Relaxed crystal structures

EuBi3 (Pm-3m), relaxed in r2SCAN:
{"group": "Pm-3m", "cell": {"a": 4.998}, "sites": [["Eu", "1a", 0, 0, 0], ["Bi", "3c", 0, 0.5, 0.5]]}

EuCl3 (P63/m), relaxed in r2SCAN:
{"group": "P6_3/m", "cell": {"a": 7.444, "c": 4.209}, "sites": [["Eu", "2c", "1/3", "2/3", 0.25], ["Cl", "6h", 0.3895, 0.3042, 0.25]]}

EuAu3 (Cmcm), relaxed in r2SCAN:
{"group": "Cmcm", "cell": {"a": 4.484, "b": 10.618, "c": 7.392}, "sites": [["Eu", "4c", 0, 0.4221, 0.25], ["Au", "4c", 0, 0.7163, 0.25], ["Au", "8f", 0, 0.1234, 0.0572]]}

EuSi3 (I-4m2), relaxed in r2SCAN:
{"group": "I-4m2", "cell": {"a": 4.109, "c": 9.693}, "sites": [["Eu", "2a", 0, 0, 0], ["Si", "2c", 0, 0.5, 0.25], ["Si", "4e", 0, 0, 0.3811]]}

EuBr3 (Cmcm), relaxed in r2SCAN:
{"group": "Cmcm", "cell": {"a": 4.09, "b": 13.358, "c": 9.151}, "sites": [["Eu", "4c", 0, 0.2451, 0.25], ["Br", "4c", 0, 0.5904, 0.25], ["Br", "8f", 0, 0.1461, 0.5665]]}

EuAu3 (P63/mmc), relaxed in r2SCAN:
{"group": "P6_3/mmc", "cell": {"a": 4.729, "c": 9.216}, "sites": [["Eu", "2c", "1/3", "2/3", 0.25], ["Au", "2a", 0, 0, 0], ["Au", "4f", "1/3", "2/3", 0.5894]]}

EuHg3 (P63/mmc), relaxed in r2SCAN:
{"group": "P6_3/mmc", "cell": {"a": 5.048, "c": 9.571}, "sites": [["Eu", "2c", "1/3", "2/3", 0.25], ["Hg", "2a", 0, 0, 0], ["Hg", "4f", "1/3", "2/3", 0.5937]]}

EuTl3 (P63/mmc), relaxed in r2SCAN:
{"group": "P6_3/mmc", "cell": {"a": 5.12, "c": 10.97}, "sites": [["Eu", "2c", "1/3", "2/3", 0.25], ["Tl", "2a", 0, 0, 0], ["Tl", "4f", "1/3", "2/3", 0.5976]]}

EuTl3 (C2/m), relaxed in r2SCAN:
{"group": "C2/m", "cell": {"a": 10.499, "b": 4.893, "c": 10.692, "beta": 120.22}, "sites": [["Eu", "4i", 0.4088, 0, 0.797], ["Tl", "4i", 0.1872, 0, 0.041], ["Tl", "4i", 0.0329, 0, 0.6669], ["Tl", "4i", 0.3219, 0, 0.4285]]}
